Relaxed surfaces of La4BaSi3O13 (P-3)

Miller indices refer to the conventional cell with roughly a = 9.8 Å, c = 7.3 Å. A slab's termination, or an adsorbate's site, needn't be the most stable one. Unless it was free, the lattice is the bulk crystal's, which may come from another functional.

A (0001) slab (4 Ba, 16 La, 52 O and 12 Si atoms), relaxed in r2SCAN:
84
Lattice="9.7614 0 0 -4.8807 8.4536 0 0 0 30.5233" pbc="T T F"
Ba 0 5.636 7.956
O -0.639 2.951 8.537
O 2.645 6.425 8.537
O -2.006 7.532 8.537
O 3.694 1.35 9.808
O 6.746 2.524 9.808
Si -1.603 3.319 9.798
O 4.203 4.58 9.808
Si 2.808 5.405 9.798
Si -1.205 8.183 9.798
O 0 0 9.857
La 7.45 0.06 9.866
La 1.208 1.972 9.866
O 1.472 4.457 9.857
O -1.757 4.95 9.857
La 5.985 6.422 9.866
O 0.285 7.5 9.857
O -0.727 2.906 11.135
O 2.728 6.372 11.135
O -2.001 7.63 11.135
La 4.881 2.818 11.332
La 0 5.636 11.62
O 7.005 0.717 12.121
O 1.999 2.029 12.121
O 5.638 5.708 12.121
O 4.591 0.992 13.157
O 6.607 3.48 13.157
O 3.444 3.982 13.157
Si 6.021 0.235 13.339
Si 2.074 3.122 13.339
O 0.746 4.053 13.317
Si 6.548 5.097 13.339
O -1.744 5.781 13.317
O 0.998 7.073 13.317
La -1.068 2.068 13.447
La 3.624 6.495 13.447
La -2.556 8.345 13.447
O 0 0 13.508
O 6.795 0.711 14.707
O 2.099 2.214 14.707
O 5.748 5.529 14.707
Ba 4.881 2.818 15.173
Ba 0 5.636 15.35
O -0.868 2.925 15.817
O 2.782 6.24 15.817
O -1.914 7.743 15.817
O 0 0 17.015
La 7.437 0.109 17.076
La 1.257 1.959 17.076
La 5.949 6.386 17.076
O 3.883 1.38 17.207
O 6.625 2.672 17.207
Si -1.667 3.357 17.184
O 4.135 4.401 17.207
Si 2.807 5.331 17.184
Si -1.14 8.219 17.184
O 1.437 4.472 17.367
O -1.726 4.973 17.367
O 0.289 7.462 17.367
O -0.758 2.745 18.403
O 2.882 6.425 18.403
O -2.125 7.737 18.403
La 4.881 2.818 18.904
La 0 5.636 19.191
O 6.882 0.824 19.388
O 2.153 2.082 19.388
O 5.607 5.548 19.388
O 0 0 20.666
Si 6.085 0.271 20.726
O 4.596 0.953 20.667
La -1.104 2.032 20.658
Si 2.073 3.048 20.726
O 6.638 3.504 20.667
O 0.678 3.874 20.715
O 3.408 3.997 20.667
Si 6.484 5.134 20.726
O -1.865 5.93 20.715
La 3.673 6.482 20.658
O 1.187 7.104 20.715
La -2.569 8.394 20.658
O 6.886 0.922 21.986
O 2.236 2.029 21.986
O 5.52 5.503 21.986
Ba 4.881 2.818 22.568

A (0001) slab (4 Ba, 16 La, 52 O and 12 Si atoms), relaxed in r2SCAN with the first 34 atoms held:
84
Lattice="9.7614 0 0 -4.8807 8.4536 0 0 0 29.9717" pbc="T T F"
O 4.585 0.959 13.295
O 6.639 3.491 13.295
O 0.715 4.023 13.29
O 3.418 4.004 13.295
O -1.754 5.823 13.29
O 1.039 7.061 13.29
O 0 0 13.437
Si 6.04 0.224 13.355
La -1.074 2.052 13.441
Si 2.054 3.111 13.355
Si 6.547 5.119 13.355
La 3.641 6.497 13.441
La -2.566 8.358 13.441
O 6.862 0.672 14.703
O 2.031 2.175 14.703
O 5.749 5.607 14.703
Ba 4.881 2.818 15.269
Ba 0 5.636 15.283
O -0.868 2.847 15.848
O 2.849 6.278 15.848
O -1.981 7.782 15.848
O 0 0 17.115
La 7.447 0.096 17.111
La 1.24 1.957 17.111
La 5.955 6.401 17.111
Si -1.667 3.335 17.196
Si 2.826 5.343 17.196
Si -1.159 8.23 17.196
O 3.842 1.393 17.262
O 6.634 2.631 17.262
O 1.462 4.45 17.256
O 4.166 4.43 17.262
O -1.758 4.962 17.256
O 0.296 7.495 17.256
Ba 4.881 2.818 7.818
Ba 0 5.636 7.892
O -0.673 2.976 8.469
O 2.64 6.383 8.469
O -1.967 7.548 8.469
O 3.814 1.391 9.63
O 6.649 2.608 9.63
O 4.178 4.455 9.63
Si -1.638 3.337 9.724
Si 2.81 5.367 9.724
Si -1.172 8.204 9.724
O 0 0 9.79
O 1.462 4.448 9.844
O -1.76 4.964 9.844
O 0.298 7.496 9.844
La 7.469 0.024 9.882
La 1.167 1.974 9.882
La 6.006 6.456 9.882
O -0.822 2.804 11.046
O 2.864 6.34 11.046
O -2.041 7.764 11.046
La 4.881 2.818 11.659
La 0 5.636 11.657
O 6.853 0.802 12.034
O 2.149 2.118 12.034
O 5.641 5.534 12.034
O -0.725 2.775 18.394
O 2.84 6.438 18.394
O -2.115 7.694 18.394
La 0 5.636 19.131
La 4.881 2.818 19.212
O 6.755 0.876 19.334
O 2.261 2.166 19.334
O 5.625 5.413 19.334
O 0 0 20.258
O 0.613 3.939 20.57
O -1.776 5.953 20.57
O 1.163 7.015 20.57
Si 6.095 0.178 20.691
La -1.062 2.028 20.75
Si 1.987 3.086 20.691
Si 6.56 5.189 20.691
La 3.655 6.52 20.75
La -2.593 8.359 20.75
O 4.611 0.836 20.768
O 6.731 3.575 20.768
O 3.299 4.042 20.768
O 7.256 0.452 21.8
O 1.644 1.944 21.8
O 5.742 6.058 21.8
